Relaxed structures: SrAl2As2

One point defect at a time was put into SrAl2As2: Al vacancy; As vacancy; Sr interstitial. The perfect cell has 40 atoms. Its lattice was held, and the atoms relaxed.

SrAl2As2 (P63/mmc), relaxed in PBEsol:
{"group": "P6_3/mmc", "cell": {"a": 4.014, "c": 17.444}, "sites": [["Al", "4f", "1/3", "2/3", 0.6763], ["As", "4f", "1/3", "2/3", 0.1181], ["Sr", "2a", 0, 0, 0]]}

A neutral Al vacancy in SrAl2As2 (P63/mmc), 40-atom cell, spin-polarized, relaxed in PBEsol:
{"group": "P3m1", "cell": {"a": 8.028, "c": 17.444}, "sites": [["Al", "1a", 0, 0, 0.2515], ["Al", "1c", "2/3", "1/3", 0.6756], ["Al", "1c", "2/3", "1/3", 0.8282], ["Al", "3d", 0.0057, 0.5029, 0.1775], ["Al", "3d", 0.0059, 0.5029, 0.3265], ["Al", "3d", 0.1679, 0.3358, 0.8273], ["Al", "3d", 0.1679, 0.3358, 0.6765], ["As", "1a", 0, 0, 0.6198], ["As", "1a", 0, 0, 0.884], ["As", "1c", "2/3", "1/3", 0.1245], ["As", "1c", "2/3", "1/3", 0.3793], ["As", "3d", 0.0023, 0.5012, 0.6163], ["As", "3d", 0.0023, 0.5012, 0.8875], ["As", "3d", 0.1533, 0.3066, 0.367], ["As", "3d", 0.1534, 0.3067, 0.1368], ["Sr", "1b", "1/3", "2/3", 0.0189], ["Sr", "1b", "1/3", "2/3", 0.4849], ["Sr", "3d", 0.3303, 0.1652, 0.4958], ["Sr", "3d", 0.3304, 0.1652, 0.0079]]}

A neutral As vacancy in SrAl2As2 (P63/mmc), 40-atom cell, spin-polarized, relaxed in PBEsol:
{"group": "P3m1", "cell": {"a": 8.028, "c": 17.444}, "sites": [["Al", "1a", 0, 0, 0.1765], ["Al", "1a", 0, 0, 0.3244], ["Al", "1c", "2/3", "1/3", 0.6751], ["Al", "1c", "2/3", "1/3", 0.8222], ["Al", "3d", 0.0002, 0.5001, 0.1773], ["Al", "3d", 0.0002, 0.5001, 0.3259], ["Al", "3d", 0.1558, 0.3116, 0.6718], ["Al", "3d", 0.1641, 0.3282, 0.8207], ["As", "1a", 0, 0, 0.8836], ["As", "1c", "2/3", "1/3", 0.1191], ["As", "1c", "2/3", "1/3", 0.3846], ["As", "3d", 0.0017, 0.5008, 0.8788], ["As", "3d", 0.0022, 0.5011, 0.6192], ["As", "3d", 0.1657, 0.3313, 0.3839], ["As", "3d", 0.167, 0.3339, 0.1185], ["Sr", "1b", "1/3", "2/3", 0.5027], ["Sr", "1b", "1/3", "2/3", 0.9989], ["Sr", "3d", 0.3345, 0.1673, 0.9989], ["Sr", "3d", 0.3345, 0.1673, 0.5033]]}

A neutral Sr interstitial in SrAl2As2 (P63/mmc), 40-atom cell, relaxed in PBEsol:
{"group": "C2", "cell": {"a": 8.028, "b": 13.905, "c": 17.444, "beta": 90.0}, "sites": [["Al", "4c", 0.0022, 0.833, 0.5735], ["Al", "4c", 0.003, 0.1729, 0.9263], ["Al", "4c", 0.0042, 0.6714, 0.9264], ["Al", "4c", 0.0071, 0.3244, 0.5757], ["Al", "4c", 0.1291, 0.0499, 0.544], ["Al", "4c", 0.2284, 0.1054, 0.4095], ["Al", "4c", 0.243, 0.4235, 0.0723], ["Al", "4c", 0.2469, 0.9234, 0.0745], ["As", "4c", 0.0017, 0.6707, 0.6353], ["As", "4c", 0.0038, 0.3398, 0.8675], ["As", "4c", 0.0079, 0.8398, 0.8708], ["As", "4c", 0.0295, 0.1703, 0.6419], ["As", "4c", 0.2442, 0.4204, 0.3743], ["As", "4c", 0.2457, 0.0895, 0.1327], ["As", "4c", 0.2468, 0.5889, 0.1313], ["As", "4c", 0.2481, 0.9233, 0.3707], ["Sr", "2b", 0, 0.5229, 0.5], ["Sr", "4c", 0.0032, 0.5072, 0.7485], ["Sr", "4c", 0.0053, 0.0028, 0.7508], ["Sr", "4c", 0.2357, 0.7583, 0.2448], ["Sr", "4c", 0.2447, 0.257, 0.2503]]}
